Relaxed point defects in BaZnAsF (P4/nmm)

Each is one defect in a periodic cell, named by the atoms that it adds and removes. Nearby atoms may have rearranged, and its site needn't be the most stable one. Unless it was free, the lattice is the bulk crystal's, which may come from another functional.

F in place of one Ba atom (As12Ba11F13Zn12, charge -3), loosely relaxed in r2SCAN:
48
Lattice="-4.2332 8.4665 0 0 -4.2332 -9.5652 -8.4665 -8.4665 0" pbc="T T T"
F -9.454 -7.413 -9.498
F -5.177 -7.381 -9.528
F -7.323 -5.362 -9.522
F -0.911 -3.207 -9.459
F -7.367 -1.038 -9.526
F -5.252 1.056 -9.488
F -3.096 -5.442 -9.381
F -5.477 -3.205 -9.254
F -3.107 -0.836 -9.292
Ba -7.322 -7.529 -7.989
Ba -3.052 -3.17 -7.99
Ba -7.585 -3.187 -7.913
Ba -7.35 0.994 -7.874
Ba -3.103 1.255 -7.871
As -5.264 -1.12 -6.271
As -0.909 -1.143 -6.339
As -5.289 3.195 -6.266
As -9.418 -5.278 -6.242
As -5.233 -5.319 -6.159
As -9.462 -1.058 -6.144
Zn -9.381 -7.472 -4.904
Zn -3.051 -1.088 -4.938
Zn -3.131 3.236 -4.899
Zn -11.609 -1.109 -4.78
Zn -5.255 1.053 -4.841
Zn -5.207 5.285 -4.781
Zn -7.371 -5.32 -4.733
Zn -9.486 -3.202 -4.713
Zn -5.221 -3.17 -4.718
Zn -7.322 -1.067 -4.726
Zn -9.434 1.038 -4.667
Zn -7.306 3.162 -4.721
As -3.059 1.038 -3.639
As -7.355 -7.438 -3.276
As -11.601 -3.218 -3.268
As -7.339 -3.173 -3.26
As -3.086 -3.155 -3.287
As -7.275 1.045 -3.232
Ba -5.221 -5.279 -1.566
Ba -9.451 -1.096 -1.537
Ba -1.054 -0.978 -1.452
Ba -9.559 -5.426 -1.412
Ba -5.104 -0.927 -1.44
Ba -5.129 3.08 -1.379
F -3.354 1.17 -0.938
F -7.341 -5.103 -0.204
F -11.577 -1.26 -0.179
F -9.319 1.056 -0.191

F in place of one Zn atom (As12Ba12F13Zn11, charge -1), loosely relaxed in r2SCAN:
48
Lattice="-4.2332 8.4665 0 0 -4.2332 -9.5652 -8.4665 -8.4665 0" pbc="T T T"
F -9.532 -7.423 -9.555
F -1.078 -3.161 -9.557
F -3.169 -1.071 -9.553
F -7.42 -9.518 -9.545
F -5.269 -7.362 -9.544
F -11.629 -5.318 -9.522
F -7.414 -5.272 -9.536
F -3.184 -5.282 -9.542
F -5.269 -3.154 -9.548
F -7.409 -1.018 -9.532
F -5.296 1.057 -9.515
Ba -7.398 -7.392 -7.988
Ba -11.628 -3.168 -7.966
Ba -3.177 -3.165 -7.97
Ba -7.421 -3.125 -7.952
Ba -3.188 1.025 -7.967
Ba -7.405 1.11 -7.935
F -9.529 -3.363 -6.577
As -9.516 -5.634 -6.152
As -5.309 -5.175 -6.198
As -1.045 -1.08 -6.181
As -5.309 -1.026 -6.185
As -9.534 -0.757 -6.22
As -5.275 3.197 -6.184
Zn -3.184 -5.259 -4.765
Zn -11.471 -1.177 -4.759
Zn -7.571 -1.138 -4.782
Zn -3.19 -1.087 -4.773
Zn -5.314 -7.23 -4.727
Zn -7.521 -5.22 -4.734
Zn -5.319 -3.119 -4.662
Zn -5.302 1.068 -4.725
Zn -3.055 3.209 -4.746
Zn -5.259 5.265 -4.653
Zn -9.482 -7.632 -4.584
As -11.647 -3.207 -3.306
As -7.397 -3.169 -3.306
As -3.167 -3.166 -3.266
As -3.177 1.023 -3.267
As -7.413 1.08 -3.285
As -7.387 -7.427 -3.245
Ba -9.52 -5.273 -1.599
Ba -5.293 -5.26 -1.55
Ba -9.512 -1.089 -1.581
Ba -5.309 -1.045 -1.562
Ba -5.29 3.191 -1.555
Ba -1.042 -1.088 -1.52
F -9.519 1.067 -0.021

As in place of one F atom (As13Ba12F11Zn12, charge -2), loosely relaxed in r2SCAN:
48
Lattice="-4.2332 8.4665 0 0 -4.2332 -9.5652 -8.4665 -8.4665 0" pbc="T T T"
F -3.162 -5.299 -9.555
As -9.493 -3.13 -9.552
F -3.182 -1.062 -9.559
F -7.208 -0.906 -9.558
F -9.577 -7.447 -9.507
F -5.226 -7.357 -9.505
Ba -7.403 -7.421 -7.974
Ba -3.162 -3.179 -7.969
Ba -7.384 1.046 -7.965
Ba -3.193 1.067 -7.972
Ba -11.831 -3.19 -7.943
Ba -7.177 -3.194 -7.915
As -9.522 -1.036 -6.253
As -1.082 -1.031 -6.264
As -9.547 -5.317 -6.249
As -5.246 -5.33 -6.194
As -5.255 -1.04 -6.219
As -5.317 3.151 -6.237
Zn -7.402 -9.485 -4.82
Zn -9.519 -7.382 -4.769
Zn -7.421 -5.338 -4.81
Zn -9.54 -3.172 -4.848
Zn -5.277 -3.176 -4.779
Zn -1.061 -3.161 -4.814
Zn -7.43 -1.003 -4.792
Zn -3.152 -1.008 -4.794
Zn -3.174 3.142 -4.805
Zn -9.506 1.016 -4.712
Zn -5.335 1.055 -4.727
Zn -7.39 3.119 -4.75
As -11.671 -3.193 -3.382
As -7.417 -3.167 -3.41
As -3.139 -3.138 -3.356
As -7.441 -7.429 -3.312
As -3.188 1.059 -3.291
As -7.39 1.067 -3.246
Ba -5.293 -5.082 -1.663
Ba -9.543 -5.275 -1.616
Ba -9.54 -1.24 -1.631
Ba -5.275 -1.07 -1.593
Ba -1.064 -1.063 -1.606
Ba -5.278 3.193 -1.592
F -7.578 -5.118 -0.052
F -5.172 1.055 -0.053
F -1.151 1.073 -0.068
F -11.805 -1.192 -0.007
F -7.242 -1.233 -0.012
F -5.278 5.311 -0.009

As in place of one F atom (As13Ba12F11Zn12, charge -1, atomic moments summing to 0.6 μB), loosely relaxed in r2SCAN:
48
Lattice="-4.2332 8.4665 0 0 -4.2332 -9.5652 -8.4665 -8.4665 0" pbc="T T T"
F -3.172 -5.284 -9.561
As -9.519 -3.207 -9.555
F -3.172 -1.062 -9.563
F -7.251 -0.932 -9.557
F -9.545 -7.459 -9.54
F -5.249 -7.359 -9.538
Ba -7.397 -7.42 -7.986
Ba -3.172 -3.171 -7.969
Ba -7.395 1.066 -7.976
Ba -3.186 1.062 -7.985
Ba -11.886 -3.205 -7.867
Ba -7.177 -3.135 -7.877
As -9.527 -5.303 -6.294
As -5.249 -5.315 -6.213
As -9.518 -1.032 -6.234
As -5.258 -1.023 -6.223
As -1.086 -1.021 -6.227
As -5.328 3.152 -6.228
Zn -9.527 -3.189 -4.861
Zn -7.4 -9.484 -4.793
Zn -9.52 -7.371 -4.767
Zn -7.405 -5.327 -4.841
Zn -5.251 -3.163 -4.784
Zn -1.079 -3.163 -4.784
Zn -7.416 -1.011 -4.795
Zn -3.173 -1.007 -4.775
Zn -7.399 3.14 -4.752
Zn -3.168 3.142 -4.838
Zn -9.506 1.027 -4.713
Zn -5.328 1.065 -4.72
As -11.661 -3.208 -3.4
As -7.392 -3.191 -3.407
As -7.425 -7.397 -3.305
As -3.151 -3.141 -3.33
As -7.395 1.068 -3.267
As -3.177 1.076 -3.303
Ba -5.238 -5.097 -1.678
Ba -9.556 -1.282 -1.71
Ba -9.519 -5.311 -1.604
Ba -1.064 -1.061 -1.598
Ba -5.292 -1.039 -1.578
Ba -5.271 3.196 -1.591
F -7.492 -5.205 -0.037
F -11.801 -1.202 -0.009
F -7.314 -1.167 -0.002
F -5.202 1.075 -0.026
F -1.138 1.067 -0.04
F -5.292 5.301 -0.008

As in place of one Ba atom (As13Ba11F12Zn12, charge +1), loosely relaxed in r2SCAN:
48
Lattice="-4.2332 8.4665 0 0 -4.2332 -9.5652 -8.4665 -8.4665 0" pbc="T T T"
F -3.204 -5.327 -9.559
F -7.391 -1.064 -9.561
F -9.52 -7.406 -9.542
F -3.204 -1.012 -9.549
Ba -7.391 -7.421 -8.069
Ba -7.456 -3.211 -8.052
Ba -3.198 1.196 -8.061
Ba -3.118 -3.174 -8.045
Ba -7.394 1.051 -8.011
As -11.71 -2.343 -6.654
As -9.515 -5.281 -6.332
As -5.291 -5.304 -6.331
As -9.653 -1.057 -6.257
As -5.273 -1.079 -6.325
As -0.979 -0.997 -6.256
As -5.307 3.181 -6.331
Zn -7.397 -5.305 -4.899
Zn -5.308 1.082 -4.854
Zn -7.404 3.102 -4.887
Zn -3.179 3.119 -4.943
Zn -9.456 -7.267 -4.773
Zn -5.351 -7.318 -4.784
Zn -9.466 -3.303 -4.771
Zn -5.27 -3.264 -4.844
Zn -7.202 -1.151 -4.706
Zn -3.317 -1.154 -4.715
Zn -5.329 5.115 -4.734
Zn -11.648 -0.998 -4.468
As -11.639 -3.245 -3.356
As -7.377 -3.232 -3.351
As -7.441 0.978 -3.414
As -3.159 0.997 -3.437
As -7.403 -7.376 -3.271
As -3.183 -3.245 -3.344
Ba -5.269 -1.075 -1.568
Ba -5.29 3.142 -1.555
Ba -9.517 -5.307 -1.511
Ba -5.297 -5.343 -1.523
Ba -9.513 -1.064 -1.542
Ba -1.079 -1.041 -1.538
F -11.653 -1.224 -0.224
F -7.402 -5.152 -0.132
F -9.346 1.032 -0.145
F -1.231 1.069 -0.144
F -5.243 -3.18 -0.013
F -7.36 -1.099 -0.041
F -5.279 1.041 -0.027
F -5.333 5.272 -0.028

As in place of one Ba atom (As13Ba11F12Zn12, charge -1), loosely relaxed in r2SCAN:
48
Lattice="-4.2332 8.4665 0 0 -4.2332 -9.5652 -8.4665 -8.4665 0" pbc="T T T"
F -7.402 -5.401 -9.556
F -3.23 -1.007 -9.55
F -5.338 1.061 -9.561
F -9.541 -7.404 -9.541
F -5.262 -7.403 -9.537
F -3.217 -5.321 -9.544
F -7.4 -1.019 -9.544
Ba -7.456 -3.214 -8.069
Ba -7.422 -7.528 -8.009
Ba -3.094 -3.152 -8.015
Ba -7.403 1.064 -7.966
Ba -3.205 1.16 -8.021
As -10.646 -3.178 -7.114
As -9.534 -5.302 -6.259
As -5.3 -5.311 -6.274
As -5.289 -1.086 -6.303
As -5.289 3.173 -6.282
As -9.532 -1.051 -6.248
As -1.081 -1 -6.237
Zn -7.446 -9.545 -4.797
Zn -7.436 -5.241 -4.815
Zn -5.288 -3.179 -4.804
Zn -7.394 -1.084 -4.845
Zn -3.21 -1.063 -4.797
Zn -5.334 1.056 -4.836
Zn -7.373 3.176 -4.823
Zn -3.231 3.172 -4.79
Zn -5.261 5.293 -4.842
Zn -5.357 -7.27 -4.66
Zn -9.655 -7.505 -4.647
Zn -9.651 -3.17 -4.648
As -7.449 -3.151 -3.37
As -7.44 1.022 -3.373
As -7.493 -7.348 -3.343
As -11.714 -3.19 -3.26
As -3.185 -3.185 -3.344
As -3.286 1.035 -3.279
Ba -5.309 -5.26 -1.575
Ba -9.557 -1.078 -1.574
Ba -5.317 -1.085 -1.555
Ba -5.325 3.174 -1.552
Ba -9.546 -5.288 -1.542
Ba -1.077 -1.038 -1.528
F -9.13 1.061 -0.414
F -7.413 -5.134 -0.18
F -11.657 -1.195 -0.162
F -1.254 1.084 -0.169
F -5.279 1.047 -0.016

As in place of one Ba atom (As13Ba11F12Zn12, charge -3), loosely relaxed in r2SCAN:
48
Lattice="-4.2332 8.4665 0 0 -4.2332 -9.5652 -8.4665 -8.4665 0" pbc="T T T"
F -3.203 -0.987 -9.562
F -5.252 -7.463 -9.548
F -7.372 -5.427 -9.515
F -3.175 -5.333 -9.548
F -5.262 -3.201 -9.504
Ba -3.272 1.372 -8.23
Ba -7.484 -3.239 -8.013
Ba -2.987 -3.127 -7.954
Ba -7.4 1.022 -7.979
Ba -7.453 -7.633 -7.927
As -8.519 -10.653 -6.658
As -1.628 -0.453 -6.383
As -5.278 -5.345 -6.294
As -9.545 -5.159 -6.265
As -5.343 -1.178 -6.321
As -9.323 -1.02 -6.207
As -5.317 2.908 -6.194
Zn -7.413 -5.333 -4.86
Zn -5.276 -3.235 -4.867
Zn -9.476 -3.15 -4.805
Zn -11.446 -1.259 -4.808
Zn -7.322 -1.088 -4.793
Zn -3.316 -1.044 -4.766
Zn -5.301 0.875 -4.795
Zn -9.451 1.03 -4.801
Zn -7.399 3.074 -4.803
Zn -3.155 3.129 -4.791
Zn -5.135 5.035 -4.751
Zn -9.544 -7.233 -4.749
As -7.402 -7.507 -3.437
As -3.102 -3.194 -3.433
As -7.326 -3.22 -3.327
As -11.546 -3.285 -3.194
As -7.374 1.019 -3.245
As -3.248 1.052 -3.248
Ba -1.094 -1.049 -1.73
Ba -9.485 -5.328 -1.551
Ba -5.273 -5.348 -1.601
Ba -9.456 -1.084 -1.627
Ba -5.273 3.128 -1.565
Ba -5.269 -1.099 -1.508
F -11.65 -1.049 -0.385
F -1.305 1.01 -0.271
F -7.361 -5.135 -0.221
F -9.315 1.014 -0.2
F -5.402 5.314 -0.118
F -9.499 -3.146 -0.034
F -7.393 3.149 -0.007

As in place of one Ba atom (As13Ba11F12Zn12, charge -2, atomic moments summing to 0.6 μB), loosely relaxed in r2SCAN:
48
Lattice="-4.2332 8.4665 0 0 -4.2332 -9.5652 -8.4665 -8.4665 0" pbc="T T T"
F -3.193 -5.339 -9.553
F -7.398 -1.081 -9.558
F -3.22 -0.994 -9.559
F -7.369 -5.405 -9.536
F -5.282 -3.206 -9.524
Ba -3.258 1.355 -8.213
Ba -7.426 -7.568 -7.98
Ba -7.494 -3.24 -8.021
Ba -3.072 -3.157 -7.998
Ba -7.416 1.026 -7.987
As -8.42 -10.693 -6.7
As -1.551 -0.532 -6.437
As -5.287 -5.339 -6.298
As -9.549 -5.212 -6.266
As -5.325 -1.141 -6.302
As -9.403 -1.054 -6.225
As -5.315 2.974 -6.221
Zn -7.415 -5.339 -4.865
Zn -9.471 -3.198 -4.794
Zn -5.261 -3.239 -4.85
Zn -7.345 -1.095 -4.79
Zn -3.261 -1.037 -4.756
Zn -5.302 0.932 -4.79
Zn -9.473 1.031 -4.809
Zn -7.398 3.087 -4.835
Zn -3.158 3.133 -4.8
Zn -9.566 -7.272 -4.734
Zn -11.46 -1.247 -4.713
Zn -5.097 5.056 -4.742
As -7.416 -7.499 -3.417
As -3.075 -3.19 -3.439
As -7.327 -3.221 -3.341
As -7.387 1.025 -3.286
As -3.242 1.054 -3.26
As -11.533 -3.287 -3.181
Ba -1.095 -1.042 -1.677
Ba -5.267 -5.345 -1.594
Ba -9.458 -1.07 -1.609
Ba -5.295 3.128 -1.554
Ba -9.483 -5.332 -1.515
Ba -5.278 -1.101 -1.529
F -11.648 -1.063 -0.362
F -7.354 -5.127 -0.214
F -9.321 1.023 -0.196
F -1.308 1.015 -0.229
F -5.4 5.311 -0.097
F -5.246 -3.219 -0.001
F -9.499 -3.14 -0.033

Ba in place of one F atom (As12Ba13F11Zn12, charge +3), loosely relaxed in r2SCAN:
48
Lattice="-4.2332 8.4665 0 0 -4.2332 -9.5652 -8.4665 -8.4665 0" pbc="T T T"
F -7.707 -5.039 -9.55
F -1.032 -3.214 -9.473
F -5.361 -3.116 -9.448
Ba -7.429 -7.423 -8.051
Ba -7.476 1.034 -8.107
Ba -3.153 1.083 -8.081
Ba -3.19 -3.171 -7.996
Ba -12.02 -3.241 -7.554
Ba -7.078 -3.174 -7.509
As -9.572 -1.103 -6.354
As -9.552 -5.328 -6.326
As -5.238 -5.357 -6.217
As -1.119 -0.987 -6.23
As -5.244 -0.926 -6.215
As -5.389 3.088 -6.177
Zn -7.433 -5.422 -4.884
Zn -9.621 -3.254 -4.922
Zn -7.437 -0.914 -4.885
Zn -7.45 -9.517 -4.836
Zn -1.153 -3.176 -4.765
Zn -5.139 -3.044 -4.829
Zn -9.538 0.998 -4.809
Zn -3.206 3.061 -4.795
Zn -9.545 -7.395 -4.725
Zn -3.16 -0.941 -4.732
Zn -7.424 3.17 -4.729
Zn -5.322 1.075 -4.629
As -7.419 -3.155 -3.613
As -11.718 -3.259 -3.428
As -7.357 -7.456 -3.294
As -3.144 -3.075 -3.303
As -7.538 1.071 -3.218
As -3.178 1.084 -3.226
Ba -5.366 -4.838 -2.038
Ba -9.537 -1.535 -2.04
Ba -9.487 -5.433 -1.549
Ba -1.032 -1.047 -1.533
Ba -5.361 -0.914 -1.521
Ba -5.351 3.175 -1.513
F -9.463 -3.258 -0.11
F -5.4 -3.096 -0.112
Ba -9.497 1.075 -0.097
F -7.157 -5.577 -0.035
F -3.21 -1.033 -0.027
F -11.357 -0.816 -0.027
F -7.718 2.95 -0.026
F -3.172 3.156 -0.027
F -5.294 5.311 -0.013

Ba in place of one As atom (As11Ba13F12Zn12, charge +1), relaxed in r2SCAN:
48
Lattice="-4.2332 8.4665 0 0 -4.2332 -9.5652 -8.4665 -8.4665 0" pbc="T T T"
F -7.344 -9.567 -9.552
F -3.266 -5.257 -9.556
F -5.318 -3.21 -9.55
F -7.353 -5.282 -9.541
F -1.056 -3.153 -9.538
F -7.462 -1.094 -9.548
Ba -7.407 -7.414 -8.023
Ba -11.608 -3.231 -8.005
Ba -3.196 -3.125 -7.999
Ba -7.407 1.063 -8.041
Ba -7.42 -3.179 -7.921
Ba -3.155 1.041 -7.808
As -5.306 3.174 -6.356
As -5.305 -5.286 -6.266
As -9.513 -1.054 -6.337
As -5.271 -1.071 -6.251
As -9.551 -5.279 -6.21
As -1.016 -1.099 -6.217
Zn -5.325 -7.421 -4.897
Zn -7.424 -5.255 -4.855
Zn -3.147 -5.222 -4.902
Zn -7.448 -1.134 -4.891
Zn -5.271 1.093 -4.885
Zn -9.506 -7.42 -4.832
Zn -11.552 -1.24 -4.838
Zn -3.142 -1.133 -4.847
Zn -3.24 3.389 -4.799
Zn -5.271 -3.197 -4.719
Zn -9.765 -3.119 -4.522
Zn -5.041 5.22 -4.533
As -7.405 1.059 -3.479
As -7.38 -7.591 -3.369
As -7.397 -3.199 -3.354
As -3.196 1.225 -3.391
As -3.159 -3.164 -3.336
Ba -3.173 5.31 -1.826
Ba -9.213 -5.491 -1.685
Ba -9.236 -0.83 -1.662
Ba -1.373 -0.845 -1.654
Ba -5.277 -5.257 -1.627
Ba -5.306 -1.092 -1.642
Ba -5.56 2.93 -1.649
F -9.559 -3.182 -0.194
F -11.654 -1.147 -0.214
F -3.16 3.271 -0.227
F -5.266 5.295 -0.226
F -5.294 -3.163 -0.044
F -9.489 1.088 -0.005

Ba in place of one As atom (As11Ba13F12Zn12, charge +3), relaxed in r2SCAN:
48
Lattice="-4.2332 8.4665 0 0 -4.2332 -9.5652 -8.4665 -8.4665 0" pbc="T T T"
F -7.329 -9.569 -9.526
F -7.344 -5.28 -9.496
F -3.266 -5.27 -9.514
F -5.317 -3.23 -9.529
F -1.061 -3.179 -9.468
F -9.473 -3.099 -9.523
F -7.463 -1.074 -9.507
Ba -7.417 -7.422 -8.024
Ba -11.601 -3.237 -8.008
Ba -3.216 -3.125 -7.988
Ba -7.416 1.063 -8.029
Ba -7.397 -3.175 -7.911
Ba -3.178 1.051 -7.855
As -9.568 -1.077 -6.259
As -1.075 -1.044 -6.287
As -5.31 3.183 -6.332
As -9.551 -5.314 -6.229
As -5.309 -5.316 -6.237
As -5.292 -1.049 -6.242
Zn -3.167 -5.24 -4.859
Zn -9.501 -3.182 -4.92
Zn -11.683 -1.219 -4.876
Zn -3.242 3.345 -4.86
Zn -5.107 5.284 -4.85
Zn -9.52 -7.424 -4.774
Zn -5.31 -7.43 -4.79
Zn -7.39 -5.35 -4.809
Zn -5.27 -3.189 -4.834
Zn -7.412 -1.078 -4.84
Zn -3.171 -1.062 -4.833
Zn -5.264 1.095 -4.831
As -3.069 -3.141 -3.351
As -7.393 1.065 -3.429
As -3.194 1.251 -3.361
As -7.394 -7.624 -3.334
As -7.518 -3.219 -3.334
Ba -3.144 5.305 -1.917
Ba -9.228 -5.538 -1.589
Ba -5.272 -5.247 -1.6
Ba -5.304 -1.099 -1.601
Ba -9.235 -0.778 -1.564
Ba -1.371 -0.833 -1.598
Ba -5.554 2.912 -1.582
F -11.645 -1.168 -0.274
F -3.162 3.296 -0.272
F -5.168 5.295 -0.278
F -9.615 -3.167 -0.246
F -5.295 -3.173 -0.02

Ba in place of one As atom (As11Ba13F12Zn12, charge +5), loosely relaxed in r2SCAN:
48
Lattice="-4.2332 8.4665 0 0 -4.2332 -9.5652 -8.4665 -8.4665 0" pbc="T T T"
F -5.285 -7.412 -9.517
F -7.342 -5.275 -9.454
F -5.316 -3.228 -9.5
F -7.324 -9.569 -9.425
F -3.257 -5.269 -9.431
F -1.045 -3.165 -9.366
F -9.496 -3.13 -9.432
F -7.465 -1.073 -9.427
Ba -3.181 1.031 -8.085
Ba -7.419 -7.39 -8.043
Ba -3.253 -3.1 -7.993
Ba -7.41 1.062 -7.979
Ba -11.588 -3.22 -7.892
Ba -7.372 -3.18 -7.893
As -5.288 -5.327 -6.221
As -9.547 -1.114 -6.175
As -1.058 -1.051 -6.181
As -5.273 -1.017 -6.237
As -5.286 3.211 -6.248
As -9.534 -5.32 -6.15
Zn -7.398 -9.22 -5.016
Zn -9.135 -3.202 -4.968
Zn -1.452 -3.176 -5.025
Zn -3.211 2.857 -5.036
Zn -3.222 -5.324 -4.777
Zn -5.28 -3.181 -4.821
Zn -7.355 -1.031 -4.768
Zn -5.332 1.053 -4.752
Zn -7.323 -5.378 -4.73
Zn -3.239 -0.971 -4.745
Zn -9.479 1.063 -4.722
Zn -9.535 -7.419 -4.637
As -7.426 -3.22 -3.265
As -3.13 -3.131 -3.276
As -7.398 1.058 -3.328
As -7.369 -7.569 -3.249
As -3.225 1.223 -3.248
Ba -3.165 5.285 -2.315
Ba -9.215 -5.51 -1.484
Ba -5.274 -5.265 -1.496
Ba -5.298 -1.115 -1.528
Ba -9.251 -0.798 -1.492
Ba -1.354 -0.83 -1.477
Ba -5.576 2.938 -1.508
F -11.651 -1.293 -0.458
F -9.675 -3.169 -0.4
F -3.162 3.365 -0.436
F -5.111 5.29 -0.414

Ba in place of one As atom (As11Ba13F12Zn12, charge -1), loosely relaxed in r2SCAN:
48
Lattice="-4.2332 8.4665 0 0 -4.2332 -9.5652 -8.4665 -8.4665 0" pbc="T T T"
F -5.323 -3.219 -9.56
F -1.034 -3.156 -9.542
Ba -7.411 -7.426 -8.013
Ba -11.616 -3.225 -7.952
Ba -3.177 -3.17 -7.983
Ba -7.403 1.045 -8.032
Ba -7.437 -3.191 -7.92
Ba -3.14 1.043 -7.793
As -5.294 3.105 -6.385
As -9.509 -5.348 -6.34
As -5.291 -5.282 -6.29
As -9.56 -1.082 -6.313
As -5.278 -1.105 -6.262
As -1.038 -1.103 -6.264
Zn -9.471 -7.424 -4.899
Zn -5.359 -7.443 -4.942
Zn -7.457 -5.194 -4.861
Zn -3.114 -5.204 -4.929
Zn -7.477 -1.111 -4.921
Zn -3.119 -1.131 -4.855
Zn -5.254 1.072 -4.902
Zn -5.284 -3.196 -4.727
Zn -3.164 3.462 -4.699
Zn -9.834 -3.125 -4.472
Zn -4.962 5.324 -4.469
Zn -11.633 -1.283 -4.415
As -7.421 1.079 -3.502
As -7.365 -7.323 -3.411
As -7.431 -3.121 -3.363
As -3.178 1.139 -3.416
As -3.142 -3.183 -3.345
Ba -3.175 5.19 -1.767
Ba -9.227 -5.471 -1.707
Ba -5.287 -5.231 -1.658
Ba -5.295 -1.08 -1.675
Ba -1.269 -0.851 -1.698
Ba -9.332 -0.804 -1.687
Ba -5.558 2.908 -1.703
F -9.543 -3.179 -0.192
F -11.646 -1.138 -0.245
F -5.293 5.256 -0.226
F -5.286 -3.146 -0.06
F -3.186 3.185 -0.083
F -7.346 -5.33 -0.005
F -7.366 -1.045 -0.028
F -3.238 -1.048 -0.036
F -9.505 1.122 -0.004
F -7.455 3.126 -0.012

Ba in place of one As atom (As11Ba13F12Zn12, charge -3), loosely relaxed in r2SCAN:
48
Lattice="-4.2332 8.4665 0 0 -4.2332 -9.5652 -8.4665 -8.4665 0" pbc="T T T"
Ba -7.423 -7.433 -7.993
Ba -3.175 -3.143 -7.982
Ba -7.382 1.059 -8.027
Ba -11.623 -3.202 -7.921
Ba -7.414 -3.185 -7.922
Ba -3.149 1.087 -7.758
As -9.502 -5.29 -6.278
As -5.29 -5.277 -6.29
As -9.523 -1.07 -6.341
As -5.284 -1.081 -6.27
As -1.057 -1.079 -6.289
As -5.3 3.195 -6.327
Zn -5.353 -7.455 -4.968
Zn -9.484 -7.421 -4.926
Zn -3.135 -5.23 -4.88
Zn -7.47 -1.114 -4.874
Zn -5.27 1.099 -4.94
Zn -7.434 -5.21 -4.79
Zn -5.291 -3.185 -4.789
Zn -3.119 -1.178 -4.788
Zn -9.801 -3.15 -4.562
Zn -5.01 5.274 -4.55
Zn -11.63 -1.381 -4.426
Zn -3.168 3.503 -4.415
As -3.2 1.011 -3.465
As -7.421 1.059 -3.495
As -7.364 -7.376 -3.439
As -3.173 -3.241 -3.355
As -7.425 -3.121 -3.368
Ba -9.311 -5.485 -1.778
Ba -1.275 -0.874 -1.774
Ba -5.474 2.921 -1.762
Ba -3.168 5.297 -1.775
Ba -5.302 -5.245 -1.678
Ba -5.287 -1.098 -1.716
Ba -9.334 -0.812 -1.725
F -5.269 5.279 -0.168
F -9.548 -3.174 -0.149
F -5.283 -3.152 -0.051
F -11.621 -1.087 -0.095
F -3.229 -1.048 -0.055
F -7.426 3.137 -0.053
F -3.192 3.212 -0.105
F -7.382 -5.323 -0.043
F -7.368 -1.048 -0.045
F -5.308 1.009 -0.016
F -9.488 1.12 -0.01
F -1.048 1.061 -0.007

Ba in place of one As atom (As11Ba13F12Zn12, charge +2, atomic moments summing to 0.5 μB), loosely relaxed in r2SCAN:
48
Lattice="-4.2332 8.4665 0 0 -4.2332 -9.5652 -8.4665 -8.4665 0" pbc="T T T"
F -7.332 -9.568 -9.543
F -7.341 -5.281 -9.517
F -3.261 -5.265 -9.526
F -5.318 -3.22 -9.527
F -1.061 -3.161 -9.499
F -9.474 -3.124 -9.545
F -7.464 -1.082 -9.515
Ba -7.416 -7.418 -8.018
Ba -11.604 -3.238 -8.012
Ba -3.204 -3.125 -7.978
Ba -7.399 1.064 -8.017
Ba -7.41 -3.182 -7.892
Ba -3.166 1.05 -7.847
As -9.528 -5.311 -6.256
As -5.289 -5.301 -6.253
As -9.534 -1.081 -6.29
As -1.056 -1.063 -6.277
As -5.298 3.189 -6.32
As -5.287 -1.059 -6.248
Zn -7.402 -5.303 -4.858
Zn -3.158 -5.226 -4.863
Zn -11.63 -1.223 -4.877
Zn -3.165 -1.076 -4.857
Zn -3.2 3.362 -4.857
Zn -9.519 -7.423 -4.804
Zn -5.31 -7.436 -4.847
Zn -7.436 -1.12 -4.85
Zn -5.265 1.088 -4.848
Zn -9.717 -3.178 -4.729
Zn -5.276 -3.189 -4.75
Zn -5.081 5.279 -4.739
As -7.385 -7.608 -3.353
As -7.394 1.059 -3.442
As -3.195 1.248 -3.363
As -7.457 -3.22 -3.346
As -3.103 -3.136 -3.342
Ba -3.175 5.305 -1.875
Ba -9.227 -5.508 -1.636
Ba -5.271 -5.262 -1.622
Ba -5.301 -1.089 -1.624
Ba -9.237 -0.808 -1.606
Ba -1.361 -0.836 -1.616
Ba -5.557 2.919 -1.601
F -11.647 -1.158 -0.253
F -3.167 3.284 -0.255
F -9.594 -3.173 -0.231
F -5.223 5.295 -0.237
F -5.284 -3.171 -0.028

Ba in place of one As atom (As11Ba13F12Zn12, charge +4, atomic moments summing to 0.4 μB), loosely relaxed in r2SCAN:
48
Lattice="-4.2332 8.4665 0 0 -4.2332 -9.5652 -8.4665 -8.4665 0" pbc="T T T"
F -7.313 -9.572 -9.461
F -5.293 -7.408 -9.546
F -7.333 -5.276 -9.462
F -3.259 -5.275 -9.466
F -5.307 -3.228 -9.508
F -9.479 -3.108 -9.457
F -7.459 -1.07 -9.464
F -1.05 -3.191 -9.402
Ba -7.424 -7.406 -8.019
Ba -3.236 -3.113 -7.973
Ba -3.195 1.035 -7.965
Ba -7.419 1.055 -7.994
Ba -11.598 -3.228 -7.934
Ba -7.366 -3.171 -7.901
As -1.099 -1.038 -6.261
As -5.326 3.187 -6.305
As -9.567 -5.308 -6.171
As -5.308 -5.321 -6.215
As -9.576 -1.096 -6.199
As -5.301 -1.037 -6.229
Zn -9.265 -3.188 -4.967
Zn -7.474 -9.444 -4.949
Zn -1.113 -3.175 -4.902
Zn -3.274 3.098 -4.937
Zn -7.364 -5.373 -4.758
Zn -3.193 -5.275 -4.811
Zn -5.278 -3.187 -4.802
Zn -7.396 -1.049 -4.783
Zn -3.207 -1.017 -4.799
Zn -5.299 1.069 -4.786
Zn -9.542 -7.418 -4.713
Zn -9.517 1.054 -4.748
As -7.398 1.064 -3.368
As -7.388 -7.597 -3.286
As -7.481 -3.226 -3.277
As -3.098 -3.129 -3.322
As -3.21 1.233 -3.296
Ba -3.115 5.287 -2.094
Ba -5.296 -1.098 -1.56
Ba -9.219 -5.538 -1.496
Ba -5.263 -5.259 -1.542
Ba -9.235 -0.775 -1.501
Ba -1.355 -0.846 -1.529
Ba -5.551 2.931 -1.532
F -5.118 5.29 -0.354
F -9.63 -3.167 -0.294
F -11.64 -1.227 -0.346
F -3.15 3.323 -0.334
